Relaxed structures from a DFT study of CH2 adsorbed on bare W(110)

They can include metastable forms and reference structures, such as a clean host or a free molecule. Learned potentials proposed many of the starting structures, and made any amorphous part.

A slab (CH2W64), relaxed in rev-vdW-DF2 with the first 32 atoms held:
67
Lattice="10.9873 0 0 -3.6624 10.3589 0 0 0 24.0792" pbc="T T F"
W 0.916 1.295 5.016
W 3.662 1.295 5.016
W 6.409 1.295 5.016
W 9.156 1.295 5.016
W 0 3.885 5.016
W 2.747 3.885 5.016
W 5.494 3.885 5.016
W 8.24 3.885 5.016
W -0.916 6.474 5.016
W 1.831 6.474 5.016
W 4.578 6.474 5.016
W 7.325 6.474 5.016
W -1.831 9.064 5.016
W 0.916 9.064 5.016
W 3.662 9.064 5.016
W 6.409 9.064 5.016
W 0 0 7.259
W 2.747 0 7.259
W 5.494 0 7.259
W 8.24 0 7.259
W -0.916 2.59 7.259
W 1.831 2.59 7.259
W 4.578 2.59 7.259
W 7.325 2.59 7.259
W -1.831 5.179 7.259
W 0.916 5.179 7.259
W 3.662 5.179 7.259
W 6.409 5.179 7.259
W -2.747 7.77 7.259
W 0 7.77 7.259
W 2.747 7.77 7.259
W 5.494 7.77 7.259
W 0.916 1.294 9.508
W 3.666 1.279 9.488
W 6.402 1.296 9.51
W 9.155 1.296 9.503
W 0 3.887 9.502
W 2.75 3.875 9.513
W 5.49 3.887 9.519
W 8.237 3.892 9.51
W -0.912 6.473 9.503
W 1.834 6.472 9.503
W 4.589 6.475 9.512
W 7.341 6.477 9.487
W -1.831 9.064 9.509
W 0.918 9.061 9.503
W 3.66 9.064 9.502
W 6.409 9.064 9.508
W 2.76 0.006 11.666
W 5.495 0.005 11.676
W 8.239 0.001 11.672
W -0.917 2.59 11.672
W 1.816 2.586 11.663
W 4.575 2.575 11.714
W 7.368 2.559 11.672
W 0.917 5.177 11.677
W 3.612 5.215 11.706
W 6.422 5.188 11.714
W 9.151 5.176 11.676
W 0.002 7.768 11.668
W 2.749 7.768 11.677
W 5.492 7.784 11.663
W 8.239 7.755 11.666
W -3.655 10.353 11.676
C 5 4.234 13.12
H 4.106 4.864 13.571
H 5.458 3.912 14.067

A slab (CH2W64), relaxed in vdW-DF2 with the first 32 atoms held:
67
Lattice="11.2424 0 0 -3.7475 10.5994 0 0 0 24.6384" pbc="T T F"
W 0.937 1.325 5.133
W 3.747 1.325 5.133
W 6.558 1.325 5.133
W 9.369 1.325 5.133
W 0 3.975 5.133
W 2.811 3.975 5.133
W 5.622 3.975 5.133
W 8.431 3.975 5.133
W -0.937 6.625 5.133
W 1.873 6.625 5.133
W 4.684 6.625 5.133
W 7.495 6.625 5.133
W -1.874 9.274 5.133
W 0.937 9.274 5.133
W 3.747 9.274 5.133
W 6.558 9.274 5.133
W 0 0 7.427
W 2.811 0 7.427
W 5.622 0 7.427
W 8.431 0 7.427
W -0.937 2.65 7.427
W 1.873 2.65 7.427
W 4.684 2.65 7.427
W 7.495 2.65 7.427
W -1.874 5.299 7.427
W 0.937 5.299 7.427
W 3.747 5.299 7.427
W 6.558 5.299 7.427
W -2.811 7.95 7.427
W 0 7.95 7.427
W 2.811 7.95 7.427
W 5.622 7.95 7.427
W 0.939 1.324 9.732
W 3.752 1.308 9.713
W 6.55 1.326 9.735
W 9.369 1.325 9.725
W 0 3.977 9.726
W 2.816 3.966 9.74
W 5.618 3.977 9.749
W 8.428 3.983 9.735
W -0.932 6.623 9.728
W 1.877 6.622 9.726
W 4.695 6.623 9.739
W 7.512 6.626 9.712
W -1.874 9.274 9.733
W 0.94 9.271 9.728
W 3.745 9.274 9.726
W 6.559 9.273 9.732
W 2.825 0.006 11.941
W 1.86 2.642 11.936
W 7.552 2.609 11.941
W -0.935 2.651 11.947
W 0.003 7.947 11.944
W 8.431 7.934 11.941
W 5.624 7.964 11.936
W 4.684 10.597 11.947
W 5.619 0.011 11.951
W 4.683 2.636 12.002
W 0.939 5.296 11.95
W 3.683 5.345 11.98
W 6.57 5.306 12.002
W 9.357 5.297 11.951
W 2.814 7.948 11.95
W -3.738 10.592 11.952
C 5.103 4.341 13.441
H 4.238 4.951 13.897
H 5.59 3.999 14.355

A slab (CH2W64), relaxed in RPBE with the first 32 atoms held:
67
Lattice="11.0749 0 0 -3.6916 10.4415 0 0 0 24.2712" pbc="T T F"
W 0.923 1.306 5.057
W 3.691 1.306 5.057
W 6.46 1.306 5.057
W 9.229 1.306 5.057
W 0 3.916 5.057
W 2.769 3.916 5.057
W 5.538 3.916 5.057
W 8.306 3.916 5.057
W -0.923 6.526 5.057
W 1.846 6.526 5.057
W 4.615 6.526 5.057
W 7.383 6.526 5.057
W -1.846 9.136 5.057
W 0.923 9.136 5.057
W 3.691 9.136 5.057
W 6.46 9.136 5.057
W 0 0 7.317
W 2.769 0 7.317
W 5.538 0 7.317
W 8.306 0 7.317
W -0.923 2.61 7.317
W 1.846 2.61 7.317
W 4.615 2.61 7.317
W 7.384 2.61 7.317
W -1.846 5.22 7.317
W 0.923 5.22 7.317
W 3.691 5.22 7.317
W 6.46 5.22 7.317
W -2.769 7.831 7.317
W 0 7.831 7.317
W 2.769 7.831 7.317
W 5.538 7.831 7.317
W 0.923 1.305 9.587
W 3.695 1.289 9.567
W 6.452 1.307 9.589
W 9.227 1.306 9.582
W 0 3.918 9.581
W 2.772 3.905 9.592
W 5.533 3.918 9.598
W 8.302 3.923 9.589
W -0.919 6.524 9.582
W 1.85 6.523 9.583
W 4.626 6.527 9.591
W 7.399 6.528 9.566
W -1.846 9.136 9.588
W 0.926 9.133 9.582
W 3.689 9.136 9.581
W 6.46 9.137 9.587
W 2.781 0.006 11.757
W 5.538 0.005 11.768
W 8.304 0.002 11.764
W 1.829 2.607 11.755
W 4.611 2.598 11.811
W 7.426 2.58 11.765
W 10.149 2.612 11.764
W 0.926 5.219 11.77
W 6.47 5.229 11.811
W 9.224 5.218 11.768
W 3.644 5.254 11.804
W 0.001 7.83 11.761
W 2.771 7.829 11.77
W 5.535 7.848 11.755
W 8.304 7.818 11.757
W -3.684 10.435 11.769
C 5.039 4.268 13.226
H 4.141 4.901 13.67
H 5.485 3.955 14.181
